Relaxed surfaces of CaRhO3 (Cmcm)

Miller indices refer to the conventional cell with roughly a = 3.1 Å, b = 9.7 Å, c = 7.3 Å. A slab's termination, or an adsorbate's site, needn't be the most stable one. Unless it was free, the lattice is the bulk crystal's, which may come from another functional.

A (130) slab (20 Ca, 60 O and 20 Rh atoms), relaxed in PBEsol:
100
Lattice="6.7256 0 0 0 14.4832 0 0 0 25.1013" pbc="T T F"
O 4.097 1.81 7.525
O 4.097 9.052 7.525
Ca 1.72 1.81 7.622
Ca 1.72 9.052 7.622
O 6.509 0.368 7.874
O 6.509 3.252 7.874
O 6.509 7.61 7.874
O 6.509 10.494 7.874
Rh 4.619 0.052 8.128
Rh 4.619 3.569 8.128
Rh 4.619 7.294 8.128
Rh 4.619 10.811 8.128
O 2.617 3.927 8.339
O 2.617 6.935 8.339
O 2.617 11.169 8.339
O 2.617 14.177 8.339
Ca 0.773 5.431 8.453
O 5.148 5.431 8.51
Ca 0.773 12.673 8.453
O 5.148 12.673 8.51
O 1.92 1.81 9.843
Ca 6.352 1.81 9.786
O 1.92 9.052 9.843
Ca 6.352 9.052 9.786
O 4.394 0.348 10.046
O 4.394 3.273 10.046
O 4.394 7.59 10.046
O 4.394 10.514 10.046
Rh 2.436 3.629 10.323
Rh 2.436 7.234 10.323
Rh 2.436 10.87 10.323
Rh 2.436 14.475 10.323
O 0.49 4.002 10.586
O 0.49 6.86 10.586
O 0.49 11.244 10.586
O 0.49 14.102 10.586
O 2.996 5.431 10.791
Ca 5.317 5.431 10.827
O 2.996 12.673 10.791
Ca 5.317 12.673 10.827
Ca 4.152 1.81 12.033
Ca 4.152 9.052 12.033
O 6.472 1.81 12.059
O 6.472 9.052 12.059
O 2.256 0.358 12.323
O 2.256 3.263 12.323
O 2.256 7.599 12.323
O 2.256 10.505 12.323
Rh 0.281 0.001 12.553
Rh 0.281 3.62 12.553
Rh 0.281 7.242 12.553
Rh 0.281 10.862 12.553
O 5.031 3.977 12.782
O 5.031 6.885 12.782
O 5.031 11.219 12.782
O 5.031 14.127 12.782
O 0.822 5.431 13.042
O 0.822 12.673 13.042
Ca 3.134 5.431 13.063
Ca 3.134 12.673 13.063
Ca 1.972 1.81 14.273
O 4.29 1.81 14.306
Ca 1.972 9.052 14.273
O 4.29 9.052 14.306
O 0.065 0.393 14.514
O 0.065 3.228 14.514
O 0.065 7.635 14.514
O 0.065 10.469 14.514
Rh 4.852 0.011 14.78
Rh 4.852 3.61 14.78
Rh 4.852 7.252 14.78
Rh 4.852 10.852 14.78
O 2.895 3.968 15.056
O 2.895 6.894 15.056
O 2.895 11.21 15.056
O 2.895 14.136 15.056
Ca 0.93 5.431 15.315
O 5.369 5.431 15.274
Ca 0.93 12.673 15.315
O 5.369 12.673 15.274
O 2.146 1.81 16.596
O 2.146 9.052 16.596
Ca 6.52 1.81 16.659
Ca 6.52 9.052 16.659
O 4.664 0.316 16.762
O 4.664 3.305 16.762
O 4.664 7.557 16.762
O 4.664 10.547 16.762
Rh 2.668 3.672 16.974
Rh 2.668 7.191 16.974
Rh 2.668 10.913 16.974
Rh 2.668 14.432 16.974
O 0.771 3.977 17.222
O 0.771 6.885 17.222
O 0.771 11.219 17.222
O 0.771 14.127 17.222
Ca 5.565 5.431 17.483
Ca 5.565 12.673 17.483
O 3.178 5.431 17.58
O 3.178 12.673 17.58

A (011) slab (16 Ca, 48 O and 16 Rh atoms), relaxed in PBEsol:
80
Lattice="3.1038 0 0 0 24.222 0 0 0 25.7973" pbc="T T F"
O 1.552 1.089 7.525
O 1.552 13.2 7.525
O 0 10.742 7.612
O 0 22.853 7.612
O 1.552 4.369 8.032
O 1.552 16.48 8.032
Ca 0 2.443 8.489
Rh 0 5.517 8.498
Rh 1.552 11.622 8.482
Ca 0 14.554 8.489
Rh 0 17.628 8.498
Rh 1.552 23.733 8.482
O 1.552 6.841 8.66
O 1.552 18.952 8.659
Ca 0 8.632 8.776
Ca 0 20.743 8.776
O 0 0.282 9.563
O 1.552 9.988 9.649
O 0 12.393 9.563
O 1.552 22.099 9.648
O 1.552 2.701 10.305
O 1.552 14.812 10.305
O 0 5.199 10.397
O 0 17.31 10.397
O 0 8.234 11.06
O 0 20.345 11.06
Rh 0 3.478 11.341
Rh 0 15.589 11.34
Ca 1.552 0.392 11.403
Ca 1.552 12.503 11.403
Rh 1.552 9.469 11.542
Rh 1.552 21.58 11.542
Ca 1.552 6.482 11.557
Ca 1.552 18.593 11.557
O 0 10.684 11.96
O 0 22.795 11.96
O 0 1.82 12.367
O 1.552 4.257 12.402
O 0 13.931 12.367
O 1.552 16.368 12.402
O 0 6.531 13.393
O 1.552 8.971 13.427
O 0 18.642 13.393
O 1.552 21.082 13.426
O 1.552 0.108 13.829
O 1.552 12.219 13.829
Rh 0 1.323 14.249
Ca 0 4.307 14.234
Rh 0 13.434 14.249
Ca 0 16.418 14.234
Ca 0 10.4 14.389
Ca 0 22.51 14.389
Rh 1.552 7.316 14.453
Rh 1.552 19.427 14.453
O 1.552 2.559 14.73
O 1.552 14.67 14.729
O 1.552 5.603 15.398
O 1.552 17.714 15.397
O 0 8.093 15.492
O 0 20.204 15.492
O 0 0.806 16.147
O 0 12.917 16.147
O 1.552 10.511 16.231
O 1.552 22.622 16.231
Ca 1.552 2.159 17.018
Ca 1.552 14.27 17.018
O 0 3.953 17.13
O 0 16.064 17.13
Rh 1.552 5.281 17.291
Ca 1.552 8.351 17.304
Rh 0 11.283 17.311
Rh 1.552 17.392 17.291
Ca 1.552 20.462 17.304
Rh 0 23.393 17.311
O 0 6.426 17.772
O 0 18.537 17.772
O 1.552 0.051 18.183
O 1.552 12.162 18.183
O 0 9.71 18.275
O 0 21.821 18.275

A (131) slab (20 Ca, 60 O and 20 Rh atoms), relaxed in PBEsol with the first 38 atoms held:
100
Lattice="6.7256 0 0 -2.4286 15.1602 0 0 0 25.154" pbc="T T F"
Rh 4.858 0.811 10.864
Rh 0.281 8.391 10.864
O 2.891 1.084 11.224
O 5.039 8.664 11.224
O 0.096 4.707 11.79
O 2.244 12.287 11.79
Ca 0.958 2.376 11.934
O 5.386 2.391 11.883
Rh 4.858 4.271 11.934
Ca 2.03 6.166 11.932
O 0.809 9.971 11.883
Ca 3.106 9.956 11.934
Rh 0.281 11.851 11.934
Ca 4.179 13.746 11.932
O 4.332 6.149 11.987
O -0.245 13.729 11.987
O 2.891 3.842 12.078
O -1.686 11.422 12.078
O 0.096 7.451 12.638
O 2.244 15.031 12.638
Rh 2.709 0.149 13.004
Rh 4.858 7.729 13.004
O 0.742 0.422 13.364
O 2.891 8.002 13.364
O 4.673 4.045 13.93
O 0.096 11.625 13.93
O 3.238 1.729 14.023
O -1.339 9.309 14.023
Ca 5.535 1.714 14.074
Rh 2.709 3.609 14.074
Ca -0.118 5.504 14.072
O 2.184 5.487 14.127
Ca 0.958 9.294 14.074
Rh 4.858 11.189 14.074
Ca 2.03 13.084 14.072
O 4.332 13.067 14.127
O 0.742 3.18 14.218
O 2.891 10.761 14.218
O 3.091 3.799 7.443
O -1.486 11.379 7.443
O 4.421 6.068 7.615
O 1.95 7.441 7.617
O -0.157 13.648 7.615
O 4.099 15.021 7.617
Ca 5.292 3.995 7.734
Rh 2.531 5.573 7.739
Ca -0.396 7.454 7.726
Ca 0.715 11.575 7.734
Rh -2.046 13.153 7.739
Ca 1.752 15.034 7.726
O 0.535 5.142 7.789
O 2.683 12.722 7.789
O 2.203 1.086 8.429
O 4.351 8.666 8.429
Rh 0.353 1.345 8.717
Rh 2.501 8.926 8.717
O 5.045 1.722 8.971
O 0.468 9.302 8.971
Ca 3.087 2.933 9.621
O 2.27 5.31 9.641
Ca -1.49 10.513 9.621
O 4.419 12.891 9.641
O 0.803 3.004 9.721
O 2.952 10.584 9.721
Rh 0.307 4.896 9.798
O -0.187 6.792 9.834
Ca 4.246 6.801 9.843
Rh 2.455 12.476 9.798
Ca -0.331 14.381 9.843
O 1.962 14.372 9.834
O 5.056 4.488 9.945
O 0.479 12.068 9.945
O 0.07 0.547 10.495
O 2.218 8.127 10.495
O 4.725 6.818 14.853
O 0.147 14.398 14.853
Rh 2.763 7.084 15.145
Rh -1.814 14.665 15.145
O 0.767 7.266 15.451
O 2.916 14.846 15.451
O 2.487 3.33 16.073
O 4.635 10.91 16.073
O 1.038 1.058 16.192
Rh 0.516 2.873 16.155
Ca 4.33 4.6 16.203
O 3.186 8.639 16.192
Rh 2.664 10.453 16.155
Ca -0.247 12.181 16.203
Ca 3.387 1.124 16.288
O 5.317 2.522 16.288
O -0.074 4.791 16.29
Ca -1.19 8.704 16.288
O 0.74 10.102 16.288
O 2.075 12.371 16.29
O 2.555 6.107 16.855
O -2.022 13.688 16.855
Rh 0.709 6.286 17.135
Rh 2.857 13.866 17.135
O -0.346 7.259 18.145
O 1.803 14.839 18.145

A (131) slab (20 Ca, 60 O and 20 Rh atoms, net moment 4.8 μB), relaxed in PBEsol:
100
Lattice="6.7256 0 0 -2.4286 15.1602 0 0 0 25.7195" pbc="T T F"
O 4.101 10.473 7.75
O 2.142 3.067 7.985
Rh -0.941 11.18 8.206
O 5.195 4.53 8.37
O 0.709 12.076 8.378
O 2.062 14.394 8.486
O 1.859 0.53 8.577
Ca 6.205 0.796 8.601
Ca 0.701 4.727 8.558
O -0.228 6.826 8.61
Ca 1.689 8.133 8.596
O 3.97 8.062 8.577
Ca 2.894 12.24 8.608
Rh 4.607 6.269 8.715
O -1.678 13.087 8.651
Rh 0.193 13.968 8.69
O 2.631 5.866 8.759
O -0.294 9.551 9.066
O 4.301 1.815 9.444
Rh 2.415 2.161 9.52
Rh 4.436 9.676 9.587
O 0.41 2.432 9.925
O 2.486 9.942 9.956
O 2.942 3.73 10.629
Ca 5.235 3.671 10.557
O 4.382 5.997 10.6
O -0.113 13.511 10.578
O -1.663 11.227 10.744
Ca 0.715 11.257 10.749
Rh -2.095 13.131 10.72
O 4.147 15.05 10.655
Rh 2.411 5.606 10.751
Ca -0.4 7.52 10.813
O 1.89 7.489 10.763
Ca 1.839 15.075 10.796
O 0.456 5.191 10.879
O 2.642 12.75 10.857
O 2.263 1.207 11.341
O 4.356 8.734 11.366
Rh 0.297 1.476 11.725
Rh 2.387 9.051 11.797
O 5.075 1.753 12.151
O 0.418 9.321 12.168
O 0.83 3.061 12.742
O 4.404 12.953 12.713
Ca 3.137 3.027 12.778
O 2.239 5.36 12.754
O 2.949 10.648 12.751
Ca -0.409 14.444 12.831
Rh 0.278 4.93 12.861
Ca 4.149 6.835 12.94
Ca -1.463 10.58 12.881
Rh 2.427 12.512 12.856
O 5.043 4.502 12.967
O -0.268 6.802 12.971
O 0.449 12.074 12.997
O 1.906 14.376 12.961
O 0.141 0.541 13.544
O 2.209 8.111 13.563
Rh 4.898 0.811 13.914
Rh 0.261 8.389 13.988
O 2.929 1.129 14.343
O 5.02 8.655 14.37
O 0.098 4.676 14.842
Ca 0.955 2.342 14.898
Ca 3.014 9.953 14.915
O 2.211 12.276 14.854
O 5.395 2.371 14.955
Rh 4.868 4.256 14.971
Rh 0.224 11.894 14.993
O -0.205 13.798 14.969
Ca 4.14 13.767 14.963
O 2.897 3.863 15.119
O 4.343 6.133 15.089
O 0.707 9.976 15.058
O -1.759 11.516 15.134
Ca 2.051 6.195 15.164
O 0.145 7.434 15.784
O 2.372 15.08 15.755
Rh 2.852 0.188 16.122
Rh 4.869 7.706 16.195
O 2.988 8.061 16.276
O 0.853 0.318 16.647
Rh 2.667 3.59 17.002
O 4.651 3.995 16.959
Rh 4.663 11.053 17.025
Ca 5.597 1.727 17.119
O 3.317 1.802 17.133
O 0.785 3.033 17.107
Ca 1.071 9.074 17.112
O -0.187 11.934 17.066
Ca 1.963 12.783 17.105
Ca -0.143 5.136 17.16
O -1.297 9.335 17.151
O 2.794 10.631 17.221
O 2.089 5.335 17.341
O 4.15 12.947 17.33
Rh -0.928 13.843 17.5
O 5.157 6.806 17.735
O 0.754 14.552 17.958

A (221) slab (16 Ca, 48 O and 16 Rh atoms, net moment 0.1 μB), relaxed in PBEsol with the first 31 atoms held:
80
Lattice="5.0958 0 0 0.9452 14.7819 0 0 0 26.3251" pbc="T T F"
O 4.849 11.781 10.987
Rh 4.151 13.6 11.131
O 2.512 0.636 11.276
Ca 0.894 4.287 11.493
O 4.853 6.5 11.574
O 2.501 10.191 11.559
Rh 3.206 2.365 11.855
O 4.853 9.314 12.148
O 2.501 13.02 12.137
Ca 0.419 0.444 12.216
O 3.904 4.094 12.436
Rh 3.206 5.913 12.579
O 2.512 7.731 12.724
Ca 0.894 11.382 12.941
O 1.555 2.504 13.008
O 4.853 13.596 13.022
Rh 3.206 9.46 13.303
O 3.907 1.627 13.596
O 1.555 5.333 13.585
Ca 5.515 7.539 13.665
O 3.904 11.19 13.884
Rh 3.206 13.009 14.028
O 1.567 0.044 14.172
Ca 5.045 3.696 14.389
O 3.907 5.909 14.47
O 1.555 9.599 14.456
Rh 2.261 1.773 14.751
O 3.907 8.723 15.044
O 1.555 12.429 15.033
Ca 5.515 14.634 15.113
O 2.958 3.503 15.332
O 4.806 12.848 6.841
O 0.694 2.836 7.896
Rh 5.001 11.353 7.884
O 3.24 6.452 7.954
Ca 2.221 8.499 7.981
O 3.645 1.143 8.227
Rh 4.956 14.007 8.263
Ca 1.728 4.885 8.542
O 3.389 10.656 8.631
O 0.709 7.063 8.856
Rh 4.266 2.835 8.959
O 0.658 9.96 9.1
Ca 1.541 1.127 9.212
O 3.354 13.691 9.318
O 4.823 4.651 9.533
Rh 4.13 6.491 9.646
O 3.415 8.307 9.828
Ca 1.914 11.977 10.028
O 2.53 3.065 10.078
O 5.815 14.153 10.081
Rh 4.144 10.048 10.405
O 4.846 2.233 10.73
O 2.509 5.885 10.696
Ca 1.337 8.141 10.825
Rh 2.281 5.341 15.448
O 1.555 7.134 15.704
Ca 5.072 10.82 15.754
O 0.639 1.914 15.904
O 3.888 13.055 15.907
Rh 2.26 8.884 16.257
O 2.961 1.048 16.505
O 0.631 4.759 16.529
Ca 4.586 7.012 16.736
O 2.989 10.643 16.73
Rh 2.279 12.435 16.96
O 1.574 14.254 17.066
O 0.584 9.091 17.176
O 3.005 5.214 17.324
Ca 3.973 2.973 17.369
Rh 1.226 1.237 17.646
O 5.704 11.895 17.743
O 3.159 8.343 17.822
Ca 4.691 14.03 18.086
Rh 1.422 4.688 18.297
O 1.951 2.873 18.408
Ca 4.241 10.305 18.527
O 3.182 12.443 18.627
O 4.805 1.294 18.721
O 0.644 5.49 19.57

A (023) slab (20 Ca, 60 O and 20 Rh atoms, net moment 0.8 μB), relaxed in PBEsol with the first 48 atoms held:
100
Lattice="3.1038 0 0 0 32.525 0 0 0 28.3266" pbc="T T F"
O 0 0.785 11.847
O 0 5.645 11.833
O 1.552 13.818 11.844
O 1.552 17.047 11.847
O 1.552 21.908 11.833
O 0 30.08 11.844
Ca 0 9.568 12.171
Ca 1.552 25.831 12.171
Rh 1.552 6.589 12.712
Rh 0 22.851 12.712
Ca 0 3.608 13.251
Ca 1.552 19.87 13.251
O 0 7.526 13.596
O 0 12.397 13.578
O 0 15.623 13.57
O 1.552 23.789 13.596
O 1.552 28.66 13.578
O 1.552 31.885 13.57
Rh 0 0.631 13.792
Rh 1.552 16.894 13.792
O 1.552 1.901 14.006
O 1.552 5.131 14.008
O 1.552 9.991 13.994
O 0 18.164 14.006
O 0 21.393 14.008
O 0 26.254 13.994
Ca 1.552 13.914 14.333
Ca 0 30.177 14.333
Rh 0 10.935 14.873
Rh 1.552 27.197 14.873
Ca 1.552 7.954 15.412
Ca 0 24.216 15.412
O 0 0.48 15.739
O 0 3.706 15.731
O 1.552 16.743 15.739
O 1.552 19.969 15.731
O 1.552 11.872 15.757
O 0 28.135 15.757
Rh 1.552 4.977 15.953
Rh 0 21.24 15.953
O 0 6.247 16.167
O 0 9.477 16.17
O 0 14.337 16.155
O 1.552 22.51 16.167
O 1.552 25.739 16.17
O 1.552 30.599 16.155
Ca 1.552 1.998 16.494
Ca 0 18.26 16.494
O 0 29.28 7.636
Rh 1.552 30.185 8.456
Ca 0 27.311 9.087
O 1.552 23.07 9.227
O 0 31.183 9.191
O 1.552 19.872 9.262
O 1.552 25.613 9.409
Rh 0 24.272 9.481
O 1.552 1.485 9.715
O 0 17.458 9.745
O 1.552 28.766 9.732
Ca 0 21.338 10.043
Rh 1.552 18.473 10.458
Rh 0 2.246 10.62
Ca 1.552 31.815 10.994
O 1.552 11.288 11.314
Ca 0 15.556 11.297
O 1.552 3.152 11.441
O 0 19.403 11.412
O 0 24.34 11.416
O 0 27.474 11.419
O 1.552 8.032 11.55
Rh 0 12.47 11.675
Rh 1.552 28.792 11.665
Rh 1.552 15.287 17.104
Rh 0 31.556 17.055
Ca 0 12.413 17.545
Ca 1.552 28.59 17.475
O 0 16.287 17.846
O 1.552 4.852 17.906
O 0 21.005 17.893
O 1.552 32.509 17.94
O 0 24.286 17.99
O 1.552 8.105 18.146
Rh 0 9.453 18.099
Rh 1.552 25.602 18.137
O 0 2.479 18.333
O 1.552 13.892 18.309
O 0 26.907 18.263
O 0 30.056 18.323
O 1.552 10.66 18.373
Ca 1.552 22.535 18.364
Ca 0 6.324 18.488
Rh 1.552 3.406 19.286
Ca 0 0.533 19.714
O 0 4.416 20.007
O 1.552 25.47 20.079
Rh 0 30.092 20.25
O 1.552 28.753 20.302
O 1.552 2.009 20.488
Ca 0 26.988 20.451
O 1.552 31.297 20.525

A (001) slab (4 Ca, 12 O and 4 Rh atoms, net moment 0.4 μB), relaxed in PBEsol with the first 7 atoms held:
20
Lattice="3.1038 0 0 1.5519 4.8537 0 0 0 28.0594" pbc="T T F"
O 1.552 1.233 12.567
Rh 0 0.001 12.941
O 3.104 3.618 13.308
O 3.104 0.733 14.752
Ca 1.552 2.427 14.752
O 3.104 3.618 16.195
Rh 0 0.001 16.563
O 3.104 0.788 7.49
Ca 1.552 2.34 7.781
O 3.104 3.692 8.859
Rh 3.104 0.074 9.298
O 1.552 1.283 9.748
O 1.552 4.145 11.107
Ca 3.104 2.456 11.193
O 1.552 1.231 16.96
O 1.552 4.051 18.336
Ca 3.104 2.387 18.413
O 1.552 1.172 19.792
Rh 1.552 4.82 20.092
O 3.104 3.753 20.58

A (111) slab (16 Ca, 48 O and 16 Rh atoms, net moment 1 μB), relaxed in PBEsol with the first 30 atoms held:
80
Lattice="5.0958 0 0 1.8904 15.6436 0 0 0 26.2357" pbc="T T F"
O 3.457 7.347 11.204
O 4.403 15.169 11.204
O 2.501 4.831 11.606
O 3.446 12.653 11.606
Rh 3.206 1.117 12.093
Ca 0.894 3.073 12.093
Ca 1.365 6.984 12.093
Rh 4.151 8.939 12.093
Ca 1.839 10.895 12.093
Ca 2.31 14.806 12.093
O 4.853 5.233 12.582
O 5.798 13.055 12.582
O 3.904 2.709 12.984
O 4.849 10.531 12.984
O 1.555 1.04 13.252
O 2.501 8.862 13.252
Rh 3.206 4.47 13.462
Rh 4.151 12.292 13.462
O 3.907 0.07 13.668
O 4.853 7.892 13.668
O 2.512 6.23 13.941
O 3.457 14.051 13.941
O 1.555 3.714 14.343
O 2.501 11.536 14.343
Rh 2.261 -0.001 14.83
Ca 5.045 1.956 14.83
Ca 5.515 5.867 14.83
Rh 3.206 7.821 14.83
Ca 5.99 9.777 14.83
Ca 6.46 13.689 14.83
O 0.759 6.265 6.664
O 3.799 0.872 8.131
Rh 5.051 6.744 8.07
O 0.8 2.42 8.338
O 4.488 8.53 8.325
O 1.65 10.13 8.296
Rh 5.717 14.722 8.253
O 4.456 13.457 8.838
O 3.466 5.974 8.908
Ca 1.538 0.539 9.32
Rh 4.298 2.258 9.344
Ca 1.888 4.183 9.291
Ca 2.463 8.226 9.296
Ca 2.733 11.951 9.269
Rh 5.221 10.004 9.359
O 6.773 14.07 9.738
O 5.821 6.335 9.807
O 4.947 3.885 10.219
O 5.836 11.625 10.279
O 2.542 2.191 10.504
O 3.464 9.98 10.5
Rh 5.084 13.37 10.748
Rh 4.157 5.582 10.76
O 4.838 1.193 10.917
O 5.782 9.009 10.946
O 3.909 4.137 15.313
O 4.83 11.963 15.331
O 2.953 1.581 15.792
O 3.892 9.39 15.751
O 2.496 15.57 15.94
O 1.593 7.724 16.001
Rh 2.288 3.38 16.243
Rh 3.183 11.14 16.26
O 3.944 6.787 16.371
O 4.835 14.609 16.487
O 1.642 5.153 16.651
O 2.497 12.937 16.741
O 0.605 2.709 16.936
O 1.489 10.479 16.92
Ca 5.524 12.38 17.501
Rh 3.123 14.57 17.515
Ca 4.713 4.766 17.621
Rh 2.259 6.815 17.594
Ca 4.197 1.211 17.682
Ca 4.93 8.747 17.693
O 3.157 3.184 17.934
O 4.02 10.881 17.947
O 5.728 6.697 18.452
O 3.238 7.612 18.806
O 2.306 15.334 18.886
